Relaxed surfaces of Hf5BN4 (I4/m)

Miller indices refer to the conventional cell with roughly a = 7.3 Å, c = 4.6 Å. A slab's termination, or an adsorbate's site, needn't be the most stable one. Unless it was free, the lattice is the bulk crystal's, which may come from another functional.

A (310) slab with Hf10N8 beyond the crystal's formula (B8Hf50N40), relaxed in r2SCAN:
98
Lattice="9.1281 0 0 2.282 11.4835 0 0 0 24.2277" pbc="T T F"
B 4.565 4.586 7.379
N 2.241 2.275 7.518
N 6.886 2.269 7.518
N 2.25 6.947 7.527
N 6.88 6.94 7.529
N 4.564 9.194 7.533
N 9.128 9.163 7.542
N 6.845 11.44 7.482
N 2.284 11.474 7.494
Hf 9.128 2.17 7.644
Hf 4.565 2.263 7.643
Hf 2.304 4.589 7.614
Hf 6.825 4.582 7.613
Hf 4.584 11.48 7.603
Hf 9.109 11.473 7.601
Hf 4.563 6.915 7.653
Hf 9.127 6.991 7.654
Hf 2.3 9.189 7.692
Hf 6.828 9.186 7.693
Hf 2.274 2.305 9.836
N 4.565 2.316 9.808
Hf 6.854 2.303 9.836
N 9.127 2.31 9.81
N 2.289 4.592 9.812
Hf 4.562 4.578 9.785
N 6.838 4.592 9.81
Hf 2.271 6.866 9.838
N 4.564 6.881 9.787
Hf 6.857 6.864 9.838
N 9.129 6.888 9.801
N 2.285 9.17 9.815
N 6.844 9.169 9.817
B 4.568 11.481 9.809
B 9.125 11.479 9.809
Hf 4.565 0.015 9.866
Hf 9.127 0.017 9.868
Hf 9.13 4.581 9.855
Hf 4.562 9.201 9.884
Hf 9.131 9.191 9.87
Hf 2.286 0 12.123
N 4.564 0.013 12.136
N 9.128 0.008 12.14
N 2.282 2.289 12.088
Hf 4.567 2.3 12.107
N 6.846 2.283 12.092
Hf 9.124 2.297 12.105
Hf 2.284 4.597 12.108
N 4.563 4.575 12.077
Hf 6.844 4.591 12.112
N 9.129 4.577 12.08
B 2.282 6.89 12.114
Hf 4.564 6.884 12.115
B 6.846 6.89 12.114
Hf 9.128 6.897 12.113
Hf 2.28 9.184 12.12
N 4.563 9.204 12.148
Hf 6.848 9.189 12.116
Hf 9.125 11.48 12.121
N 9.129 9.205 12.151
Hf 9.13 4.58 14.344
Hf 2.283 2.28 14.36
B 4.567 2.301 14.419
Hf 6.845 2.282 14.362
B 9.124 2.3 14.418
N 2.279 4.61 14.413
Hf 4.561 4.589 14.358
N 6.848 4.611 14.411
Hf 2.293 6.915 14.389
N 4.564 6.892 14.427
Hf 6.835 6.916 14.39
N 9.128 6.899 14.441
N 2.275 9.188 14.415
Hf 4.562 9.199 14.372
N 6.854 9.188 14.418
Hf 9.13 9.202 14.443
Hf 2.29 11.476 14.392
N 4.565 11.47 14.417
Hf 6.838 11.477 14.392
N 9.127 11.464 14.419
Hf 2.265 4.592 16.536
Hf 6.864 4.595 16.535
Hf 6.845 0.034 16.584
Hf 2.282 0.126 16.584
Hf 4.583 2.307 16.626
Hf 9.108 2.3 16.625
Hf 4.565 6.789 16.573
Hf 9.129 6.866 16.575
Hf 2.26 9.191 16.614
Hf 6.868 9.198 16.615
N 0.041 0.021 16.71
N 4.524 0.028 16.709
N 2.28 2.306 16.733
N 6.847 2.34 16.746
N 4.564 4.617 16.686
N 9.128 4.586 16.694
N 2.314 6.833 16.7
N 6.812 6.84 16.698
B 9.127 9.194 16.849

A (310) slab with Hf20N16 beyond the crystal's formula (B6Hf50N40), relaxed in r2SCAN:
96
Lattice="9.1281 0 0 2.282 11.4835 0 0 0 24.2277" pbc="T T F"
B 4.565 4.59 7.401
N 6.881 2.278 7.511
N 2.246 6.937 7.549
N 6.878 6.941 7.542
N 9.124 9.186 7.516
N 6.837 11.446 7.466
N 2.28 11.473 7.489
N 2.225 2.286 7.554
Hf 2.312 4.58 7.621
Hf 6.827 4.571 7.623
N 4.558 9.201 7.556
Hf 4.582 11.477 7.61
Hf 9.088 2.135 7.68
Hf 4.607 2.231 7.681
Hf 4.568 6.931 7.657
Hf 9.122 7.031 7.665
Hf 2.258 9.234 7.717
Hf 6.865 9.231 7.714
Hf 9.112 11.468 7.689
N 4.552 2.321 9.83
Hf 6.851 2.302 9.846
N 9.144 2.332 9.822
N 2.285 4.594 9.788
Hf 4.574 4.571 9.812
N 6.841 4.575 9.807
Hf 2.271 6.899 9.844
N 4.563 6.882 9.78
Hf 6.858 6.886 9.841
N 9.131 6.908 9.801
N 2.295 9.175 9.847
N 6.832 9.168 9.845
B 4.565 11.482 9.816
Hf 4.572 0.008 9.88
Hf 9.116 0.004 9.892
Hf 2.279 2.295 9.854
Hf 9.118 4.585 9.875
Hf 4.563 9.202 9.9
Hf 9.126 9.187 9.876
Hf 4.592 2.287 12.022
N 0.005 0.001 12.139
Hf 2.309 0.013 12.136
N 4.559 0.013 12.134
N 2.277 2.296 12.089
N 6.851 2.284 12.094
Hf 9.101 2.283 12.092
Hf 2.297 4.586 12.113
N 4.562 4.572 12.08
Hf 6.832 4.573 12.114
N 9.132 4.576 12.081
B 2.282 6.89 12.114
Hf 4.565 6.874 12.116
B 6.846 6.89 12.114
Hf 9.127 6.907 12.111
Hf 2.267 9.194 12.115
N 4.56 9.204 12.147
Hf 6.86 9.207 12.113
N 9.131 9.208 12.148
Hf 6.818 0.01 12.205
Hf 2.294 2.293 14.335
Hf 6.838 2.289 14.347
Hf 9.129 4.578 14.327
Hf 0.003 0.002 14.374
B 9.127 2.298 14.412
N 2.269 4.605 14.381
Hf 4.566 4.593 14.351
N 6.86 4.613 14.382
Hf 2.293 6.881 14.384
N 4.561 6.873 14.427
Hf 6.834 6.894 14.387
N 9.129 6.899 14.447
N 2.279 9.186 14.44
Hf 4.574 9.195 14.352
N 6.851 9.205 14.421
Hf 9.118 9.209 14.415
N 4.548 11.448 14.406
Hf 6.841 11.478 14.381
N 9.14 11.46 14.397
Hf 6.803 0.065 16.546
Hf 2.322 0.162 16.548
Hf 4.58 2.312 16.538
Hf 2.306 4.546 16.511
Hf 6.827 4.55 16.514
Hf 9.11 2.303 16.618
Hf 4.57 6.749 16.563
Hf 9.124 6.849 16.571
Hf 2.252 9.201 16.606
Hf 6.865 9.21 16.605
N 0.057 0.011 16.674
N 4.529 0.018 16.717
N 2.284 2.307 16.739
N 4.568 4.595 16.712
N 9.135 4.58 16.671
N 2.318 6.843 16.679
N 6.814 6.839 16.686
N 6.855 2.334 16.762
B 9.127 9.19 16.827

A (310) slab with BHf5N2 beyond the crystal's formula (B10Hf50N38), relaxed in r2SCAN:
98
Lattice="9.1281 0 0 2.282 11.4835 0 0 0 24.2277" pbc="T T F"
B 4.579 4.619 7.358
B 9.112 4.62 7.356
N 2.28 2.265 7.543
N 6.848 2.257 7.545
N 4.581 9.206 7.511
N 9.112 9.207 7.512
N 2.281 11.453 7.472
N 6.848 11.456 7.476
Hf 2.263 0 7.606
Hf 6.866 0.005 7.604
Hf 4.528 2.239 7.648
Hf 6.846 4.413 7.569
Hf 2.282 4.534 7.611
Hf 4.446 6.948 7.619
Hf 9.246 6.948 7.62
N 2.282 6.967 7.561
Hf 9.163 2.239 7.651
Hf 2.282 9.24 7.703
Hf 6.846 9.325 7.672
N 4.56 2.322 9.809
N 9.132 2.319 9.811
N 2.281 4.591 9.803
Hf 4.584 4.6 9.775
N 6.847 4.576 9.795
Hf 9.108 4.598 9.776
N 4.552 6.88 9.781
Hf 6.846 6.88 9.847
N 9.141 6.879 9.781
N 2.282 9.173 9.833
N 6.847 9.182 9.827
B 4.561 11.481 9.817
B 9.132 11.478 9.816
Hf 2.285 2.29 9.855
Hf 6.843 2.286 9.856
Hf 2.282 6.887 9.851
Hf 4.586 9.183 9.86
Hf 9.107 9.184 9.858
Hf 2.281 11.482 9.882
Hf 6.847 11.477 9.876
N 4.569 0.006 12.135
N 9.124 -0.001 12.133
N 2.286 2.298 12.094
Hf 4.558 2.306 12.107
N 6.841 2.291 12.092
Hf 9.133 2.307 12.105
Hf 2.278 4.596 12.113
N 4.564 4.577 12.07
Hf 6.849 4.587 12.12
N 9.128 4.581 12.07
B 2.282 6.89 12.114
Hf 4.56 6.889 12.115
B 6.846 6.89 12.114
Hf 9.132 6.892 12.113
Hf 2.286 9.185 12.115
Hf 6.844 9.193 12.108
Hf 4.559 11.473 12.123
Hf 9.134 11.474 12.12
N 4.564 9.199 12.158
N 9.128 9.203 12.158
Hf 2.283 2.298 14.345
Hf 4.567 0.01 14.372
Hf 9.126 0.007 14.372
B 4.56 2.302 14.412
Hf 6.845 2.303 14.352
B 9.132 2.299 14.411
N 2.282 4.607 14.395
Hf 4.585 4.596 14.37
N 6.845 4.599 14.401
Hf 9.107 4.597 14.368
Hf 2.282 6.894 14.377
N 4.551 6.901 14.446
Hf 6.846 6.9 14.38
N 9.14 6.9 14.446
N 2.283 9.189 14.424
N 6.845 9.204 14.433
N 4.561 11.461 14.416
N 9.132 11.458 14.419
Hf 4.584 9.182 14.452
Hf 9.108 9.18 14.453
Hf 2.282 4.54 16.525
Hf 2.248 0.058 16.576
Hf 6.882 0.058 16.58
Hf 4.544 2.291 16.624
Hf 9.147 2.297 16.622
Hf 6.846 4.455 16.556
Hf 4.446 6.832 16.608
Hf 9.246 6.832 16.608
Hf 2.282 9.246 16.617
N 4.562 0.04 16.683
N 9.13 0.031 16.685
N 4.58 4.573 16.716
N 9.112 4.574 16.717
N 2.282 6.813 16.667
Hf 6.846 9.368 16.659
N 2.283 2.327 16.755
N 6.844 2.324 16.752
B 4.58 9.161 16.872
B 9.113 9.161 16.87

A (310) slab with Hf10N6 beyond the crystal's formula (B8Hf50N38), relaxed in r2SCAN:
96
Lattice="9.1281 0 0 2.282 11.4835 0 0 0 24.2277" pbc="T T F"
B 4.58 4.601 7.371
N 2.243 2.289 7.521
N 6.888 2.28 7.519
N 2.262 6.946 7.532
N 4.582 9.197 7.51
N 9.117 9.174 7.517
N 2.282 11.482 7.49
N 6.847 11.45 7.474
Hf 6.854 4.457 7.586
Hf 2.299 4.555 7.624
Hf 4.442 6.952 7.622
Hf 9.206 7.002 7.634
Hf 4.563 11.475 7.607
Hf 9.129 11.475 7.601
Hf 9.152 2.154 7.66
Hf 4.545 2.259 7.651
Hf 2.282 9.223 7.704
Hf 6.826 9.314 7.667
Hf 2.28 2.301 9.848
N 4.563 2.321 9.815
Hf 6.85 2.299 9.845
N 9.133 2.307 9.823
N 2.286 4.59 9.819
Hf 4.585 4.601 9.769
N 6.841 4.573 9.821
Hf 9.103 4.608 9.826
Hf 2.267 6.879 9.839
N 4.551 6.888 9.785
Hf 6.861 6.863 9.833
N 9.139 6.895 9.812
N 2.278 9.176 9.835
N 6.843 9.187 9.834
B 4.563 11.482 9.819
B 9.128 11.478 9.815
Hf 0.002 0.001 9.885
Hf 4.562 0.002 9.871
Hf 4.579 9.189 9.868
Hf 9.107 9.177 9.858
N 4.567 0.011 12.135
N 9.122 0.001 12.138
N 2.288 2.296 12.09
Hf 4.565 2.307 12.112
N 6.843 2.286 12.092
Hf 9.129 2.303 12.108
Hf 2.282 4.598 12.105
N 4.566 4.58 12.075
Hf 6.847 4.589 12.109
N 9.127 4.58 12.071
B 2.282 6.89 12.114
Hf 4.561 6.886 12.122
B 6.846 6.89 12.114
Hf 9.131 6.894 12.106
Hf 2.282 9.183 12.123
Hf 6.845 9.192 12.118
Hf 4.563 11.477 12.119
Hf 9.127 11.473 12.116
N 4.565 9.2 12.157
N 9.126 9.201 12.152
Hf 2.28 2.296 14.343
B 4.564 2.302 14.413
Hf 6.848 2.294 14.356
B 9.129 2.298 14.409
N 2.286 4.604 14.392
Hf 4.586 4.603 14.37
N 6.849 4.593 14.393
Hf 9.113 4.592 14.36
Hf 2.297 6.901 14.388
N 4.553 6.885 14.416
Hf 6.831 6.917 14.395
N 9.141 6.892 14.443
N 2.278 9.191 14.408
Hf 4.589 9.172 14.402
N 6.851 9.208 14.407
Hf 2.284 11.479 14.379
N 4.559 11.473 14.405
Hf 6.842 11.481 14.383
N 9.129 11.459 14.413
Hf 9.107 9.179 14.459
Hf 2.282 4.558 16.524
Hf 6.865 0.038 16.577
Hf 2.259 0.143 16.568
Hf 4.563 2.305 16.627
Hf 9.129 2.305 16.621
Hf 6.866 4.466 16.56
Hf 4.486 6.778 16.594
Hf 9.25 6.828 16.605
Hf 2.265 9.225 16.603
Hf 6.839 9.323 16.642
N 0.04 0.008 16.707
N 4.522 0.016 16.709
N 2.282 2.298 16.738
N 4.575 4.607 16.71
N 9.11 4.583 16.717
N 2.302 6.834 16.695
N 6.846 2.33 16.754
B 9.112 9.179 16.857
